Relaxed crystal structures

RuPdSb6 (C2/m), relaxed in r2SCAN:
{"group": "I2/m", "cell": {"a": 9.374, "b": 9.365, "c": 9.362, "beta": 89.96}, "sites": [["Ru", "4f", 0.25, 0.25, 0.75], ["Pd", "4e", 0.25, 0.25, 0.25], ["Sb", "8j", -0.0047, 0.1541, 0.3408], ["Sb", "8j", 0.1535, 0.3408, -0.0045], ["Sb", "4i", 0.3481, 0, 0.1524], ["Sb", "4i", 0.3322, 0, 0.8448]]}

PaRuSb (F-43m), relaxed in r2SCAN:
{"group": "F-43m", "cell": {"a": 6.543}, "sites": [["Pa", "4a", 0, 0, 0], ["Ru", "4c", 0.25, 0.25, 0.25], ["Sb", "4b", 0.5, 0.5, 0.5]]}

PaRuSb (Pnma), relaxed in r2SCAN:
{"group": "Pnma", "cell": {"a": 8.148, "b": 4.965, "c": 6.995}, "sites": [["Pa", "4c", -0.0095, 0.25, 0.704], ["Ru", "4c", 0.2009, 0.25, 0.4975], ["Sb", "4c", 0.1878, 0.25, 0.1033]]}

FeRuSb4 (P2/m), relaxed in r2SCAN:
{"group": "P2/m", "cell": {"a": 5.897, "b": 3.237, "c": 6.633, "beta": 90.17}, "sites": [["Fe", "1a", 0, 0, 0], ["Ru", "1h", 0.5, 0.5, 0.5], ["Sb", "2m", 0.1816, 0, 0.3542], ["Sb", "2n", 0.6911, 0.5, 0.1392]]}

RuSbAs (Pmn21), relaxed in r2SCAN:
{"group": "Pmn2_1", "cell": {"a": 3.117, "b": 5.703, "c": 6.463}, "sites": [["Ru", "2a", 0, 0.7701, 0.005], ["As", "2a", 0, 0.934, 0.3618], ["Sb", "2a", 0, 0.5795, 0.636]]}

Mo2RuSb7 (I4/mmm), relaxed in r2SCAN:
{"group": "I4/mmm", "cell": {"a": 9.486, "c": 9.629}, "sites": [["Ru", "4e", 0, 0, 0.3446], ["Mo", "8i", 0.3405, 0, 0], ["Sb", "4d", 0, 0.5, 0.25], ["Sb", "8j", 0.2508, 0.5, 0], ["Sb", "16m", 0.163, 0.163, 0.163]]}

K2RuSb2 (Ibam), relaxed in r2SCAN:
{"group": "Ibam", "cell": {"a": 7.633, "b": 14.316, "c": 6.382}, "sites": [["K", "8j", 0.1652, 0.3561, 0], ["Ru", "4a", 0, 0, 0.25], ["Sb", "8j", 0.1789, 0.1026, 0]]}
